Relaxed structures: Pn-3m Ag2O(110) on Pnma Sb2Se3(100)

3 cells of Ag2O(110) on 2 of Sb2Se3(100), with [1-11] along [010]; the film is strained by +0.5% and −2.5% in the plane and +2.1% along its normal. The learned potential PET-MAD placed the film on the substrate, for up to three pairs of terminations. DFT then relaxed up to 6 Å on each side of the interface, with the rest of the substrate held and the rest of the film rigid, and the same atoms of each slab alone.

The interface (84 Ag, 42 O, 32 Sb and 48 Se atoms), relaxed in r2SCAN+rVV10:
206
Lattice="7.983 0 0 0 11.6356 0 0 0 60.48" pbc="T T F"
Se 0.994 2.22 7.056
Se 4.985 2.22 7.056
Sb 2.986 0.526 7.928
Sb 6.977 0.526 7.928
Se 2.988 5.281 7.873
Se 6.979 5.281 7.873
Sb 0.992 4.043 9.117
Sb 4.984 4.043 9.117
Se 0.997 10.084 9.052
Se 4.989 10.084 9.052
Sb 2.988 7.879 10.034
Sb 6.979 7.879 10.034
Se 2.992 1.492 10.306
Se 6.983 1.492 10.306
Se 0.994 6.416 11.137
Se 4.985 6.416 11.137
Sb 0.993 11.212 11.38
Sb 4.984 11.212 11.38
Se 2.994 9.385 12.205
Se 6.985 9.385 12.205
Se 0.998 3.567 13.16
Se 4.989 3.567 13.16
Sb 2.994 5.378 13.939
Sb 6.985 5.378 13.939
Se 2.994 0.633 14.151
Se 6.985 0.633 14.151
Se 0.998 7.304 15.041
Se 4.989 7.304 15.041
Sb 0.998 1.996 15.321
Sb 4.989 1.996 15.321
Sb 2.994 9.64 16.04
Sb 6.985 9.64 16.04
Se 2.994 4.331 16.321
Se 6.985 4.331 16.321
Se 0.998 11.002 17.21
Se 4.989 11.002 17.21
Sb 0.998 6.258 17.423
Sb 4.989 6.258 17.423
Se 2.994 8.068 18.202
Se 6.985 8.068 18.202
Se 0.998 2.251 19.156
Se 4.989 2.251 19.156
Sb 2.994 0.44 19.936
Sb 6.985 0.44 19.936
Se 2.994 5.184 20.148
Se 6.985 5.184 20.148
Se 0.998 10.149 21.037
Se 4.989 10.149 21.037
Sb 0.998 3.822 21.318
Sb 4.989 3.822 21.318
Sb 2.994 7.814 22.037
Sb 6.985 7.814 22.037
Se 2.994 1.487 22.317
Se 6.985 1.487 22.317
Se 0.998 6.451 23.207
Se 4.989 6.451 23.207
Sb 0.998 11.196 23.419
Sb 4.989 11.196 23.419
Se 2.994 9.385 24.198
Se 6.985 9.385 24.198
Se 0.957 3.596 25.146
Se 5.019 3.538 25.181
Sb 6.991 5.214 25.94
Sb 2.982 5.81 26.144
Se 2.942 0.649 26.19
Se 6.928 0.644 26.177
Se 1.033 7.444 26.889
Sb 4.842 2.082 27.321
Se 4.892 7.418 27.295
Sb 1.058 2.193 27.36
Sb 7.087 10.25 27.85
Sb 3.014 9.172 28.077
Se 2.927 4.187 28.309
Se 6.931 4.225 28.377
Se 5.032 10.619 29.426
Se 0.969 11.207 29.416
Sb 0.876 5.963 29.553
Sb 4.708 6.128 30.138
Se 2.833 7.963 30.464
Ag 3.743 0.801 30.552
Se 6.953 7.488 30.844
O 1.14 4.881 31.219
Ag 7.509 10.091 31.261
Ag 7.513 3.547 31.452
O 5.813 2.47 31.787
Ag 0.556 0.927 31.855
O 2.484 1.925 31.851
Ag 3.461 3.766 32.029
O 4.423 5.69 32.11
Ag 5.878 0.52 32.494
O 1.559 9.707 32.633
Ag 3.627 9.965 32.61
O 5.717 10.1 32.696
Ag 0.749 7.71 32.916
Ag 6.568 5.915 33.017
Ag 1.202 4.926 33.343
Ag 3.15 1.203 33.704
Ag 5.737 3.183 33.744
Ag 3.626 6.816 33.712
Ag 0.838 10.836 34.148
Ag 6.252 8.928 34.26
O 1.158 4.342 35.356
O 3.042 7.884 35.42
O 3.903 0.336 35.468
Ag 0.661 2.332 35.506
Ag 3.214 4.149 35.527
Ag 5.972 0.35 35.583
O 5.271 4.013 35.586
Ag 3.494 9.924 35.558
O 0.058 0.368 35.664
Ag 6.075 5.886 35.747
Ag 0.994 7.808 35.691
O 6.92 7.74 35.825
Ag 3.416 1.207 37.248
Ag 0.755 5.085 37.248
Ag 6.077 8.964 37.248
Ag 6.073 3.138 37.252
Ag 3.412 7.016 37.252
Ag 0.751 10.895 37.252
Ag 6.069 0.228 38.963
Ag 0.748 2.166 38.954
O 2.796 2.151 38.957
O 6.684 2.182 38.959
Ag 3.408 4.106 38.963
O 0.135 6.029 38.957
Ag 6.07 6.044 38.954
O 4.023 6.06 38.959
Ag 0.747 7.984 38.963
O 1.362 9.939 38.959
Ag 3.409 9.923 38.954
O 5.457 9.908 38.957
Ag 3.412 1.198 40.666
Ag 6.077 3.146 40.661
Ag 0.751 5.077 40.666
Ag 3.416 7.024 40.661
Ag 6.073 8.956 40.666
Ag 0.755 10.903 40.661
O 0.135 0.211 42.371
O 4.023 0.242 42.372
Ag 6.07 0.226 42.367
Ag 0.747 2.167 42.376
O 1.362 4.121 42.372
Ag 3.409 4.105 42.367
O 5.457 4.09 42.371
Ag 6.069 6.045 42.376
Ag 0.748 7.984 42.367
O 2.796 7.968 42.371
O 6.684 8 42.372
Ag 3.408 9.924 42.376
Ag 3.416 1.207 44.074
Ag 6.073 3.138 44.079
Ag 0.755 5.085 44.074
Ag 3.412 7.016 44.079
Ag 6.077 8.964 44.074
Ag 0.751 10.895 44.079
Ag 6.069 0.228 45.789
Ag 0.748 2.166 45.78
O 2.796 2.151 45.784
O 6.684 2.182 45.785
Ag 3.408 4.106 45.789
O 0.135 6.029 45.784
Ag 6.07 6.044 45.78
O 4.023 6.06 45.785
Ag 0.747 7.984 45.789
O 1.362 9.939 45.785
Ag 3.409 9.923 45.78
O 5.457 9.908 45.784
Ag 3.412 1.198 47.492
Ag 6.077 3.146 47.487
Ag 0.751 5.077 47.492
Ag 3.416 7.024 47.487
Ag 6.073 8.956 47.492
Ag 0.755 10.903 47.487
O 0.161 0.154 49.243
O 4.016 0.233 49.19
Ag 6.079 0.195 49.203
Ag 0.735 2.14 49.208
O 5.483 4.033 49.243
O 1.355 4.112 49.19
Ag 3.418 4.073 49.203
Ag 6.057 6.019 49.208
O 2.822 7.911 49.243
Ag 0.757 7.952 49.203
O 6.677 7.991 49.19
Ag 3.396 9.897 49.208
Ag 3.322 1.366 50.791
Ag 0.661 5.244 50.791
Ag 5.983 9.123 50.791
Ag 6.103 3.014 50.943
Ag 3.442 6.893 50.943
Ag 0.781 10.771 50.943
Ag 6.196 0.113 52.447
Ag 0.709 1.769 52.411
Ag 3.535 3.991 52.447
Ag 6.031 5.648 52.411
Ag 0.875 7.87 52.447
Ag 3.37 9.527 52.411
O 2.742 2.096 52.687
O 6.689 2.072 52.65
O 0.081 5.974 52.687
O 4.029 5.951 52.65
O 1.367 9.83 52.65
O 5.403 9.853 52.687
Ag 3.68 0.299 53.411
Ag 1.019 4.177 53.411
Ag 6.341 8.056 53.411

The strained slab of Pn-3m Ag2O(110) alone (84 Ag and 42 O atoms), relaxed in r2SCAN+rVV10:
126
Lattice="7.983 0 0 0 11.6356 0 0 0 35.84" pbc="T T F"
Ag 4.726 2.148 6.981
Ag 1.061 0.629 7.24
Ag 0.413 3.677 7.242
O 6.911 2.018 7.25
O 2.541 2.291 7.251
Ag 4.73 7.969 7.251
O 0.522 5.923 7.573
O 0.962 10.023 7.583
O 4.389 5.927 7.709
O 5.078 10.011 7.699
Ag 6.287 0.065 7.825
Ag 3.176 4.243 7.813
Ag 0.74 7.973 7.849
Ag 6.455 5.787 7.858
Ag 3.014 10.156 7.859
Ag 3.04 1.428 9.159
Ag 6.415 2.878 9.159
Ag 0.962 5.242 9.501
Ag 3.6 6.748 9.499
Ag 5.872 9.193 9.489
Ag 0.527 10.708 9.509
O 3.785 0.382 10.822
O 5.691 3.922 10.831
Ag 5.855 0.311 10.954
Ag 3.621 3.994 10.955
Ag 6.189 5.942 10.954
Ag 0.747 7.971 11.008
O 2.815 7.972 11.001
O 6.662 7.969 10.989
Ag 3.288 9.998 10.955
O 7.92 0.255 11.117
Ag 0.743 2.155 11.109
O 1.555 4.053 11.103
Ag 3.405 1.178 12.692
Ag 6.062 3.11 12.696
Ag 0.745 5.057 12.692
Ag 3.401 6.988 12.696
Ag 6.066 8.935 12.692
Ag 0.74 10.867 12.696
Ag 6.059 0.199 14.406
Ag 0.738 2.137 14.398
O 2.785 2.122 14.401
O 6.673 2.154 14.402
Ag 3.398 4.078 14.406
O 0.124 6.001 14.401
O 4.012 6.032 14.402
Ag 6.059 6.016 14.398
Ag 0.737 7.956 14.406
O 1.351 9.911 14.402
Ag 3.398 9.895 14.398
O 5.446 9.879 14.401
Ag 3.401 1.17 16.109
Ag 6.066 3.118 16.105
Ag 0.74 5.049 16.109
Ag 3.405 6.996 16.105
Ag 6.062 8.927 16.109
Ag 0.745 10.875 16.105
O 0.124 0.183 17.814
O 4.012 0.214 17.816
Ag 6.059 0.198 17.811
Ag 0.737 2.138 17.82
O 1.351 4.093 17.816
Ag 3.398 4.077 17.811
O 5.446 4.061 17.814
Ag 6.059 6.017 17.82
O 2.785 7.94 17.814
Ag 0.738 7.955 17.811
O 6.673 7.971 17.816
Ag 3.398 9.896 17.82
Ag 3.405 1.178 19.518
Ag 6.062 3.11 19.523
Ag 0.745 5.057 19.518
Ag 3.401 6.988 19.523
Ag 6.066 8.935 19.518
Ag 0.74 10.867 19.523
Ag 6.059 0.199 21.233
Ag 0.738 2.137 21.224
O 2.785 2.122 21.227
O 6.673 2.154 21.229
Ag 3.398 4.078 21.233
O 0.124 6.001 21.227
O 4.012 6.032 21.229
Ag 6.059 6.016 21.224
Ag 0.737 7.956 21.233
O 1.351 9.911 21.229
Ag 3.398 9.895 21.224
O 5.446 9.879 21.227
Ag 3.401 1.17 22.936
Ag 6.066 3.118 22.931
Ag 0.74 5.049 22.936
Ag 3.405 6.996 22.931
Ag 6.062 8.927 22.936
Ag 0.745 10.875 22.931
O 4.005 0.205 24.633
Ag 6.069 0.166 24.646
Ag 3.408 4.045 24.646
O 1.344 4.084 24.633
Ag 0.747 7.923 24.646
O 6.666 7.962 24.633
O 0.15 0.126 24.687
Ag 0.724 2.112 24.652
O 5.472 4.004 24.687
Ag 6.046 5.99 24.652
O 2.811 7.883 24.687
Ag 3.385 9.869 24.652
Ag 3.311 1.337 26.234
Ag 0.65 5.216 26.234
Ag 5.972 9.095 26.234
Ag 6.093 2.986 26.386
Ag 3.432 6.865 26.386
Ag 0.771 10.743 26.386
Ag 6.186 0.084 27.89
Ag 0.699 1.741 27.854
Ag 3.525 3.963 27.89
Ag 6.021 5.62 27.854
Ag 0.864 7.841 27.89
Ag 3.36 9.498 27.854
O 6.679 2.044 28.094
O 2.731 2.067 28.131
O 0.07 5.946 28.131
O 4.018 5.923 28.094
O 1.357 9.801 28.094
O 5.392 9.825 28.131
Ag 3.669 0.27 28.855
Ag 1.008 4.149 28.855
Ag 6.33 8.027 28.855
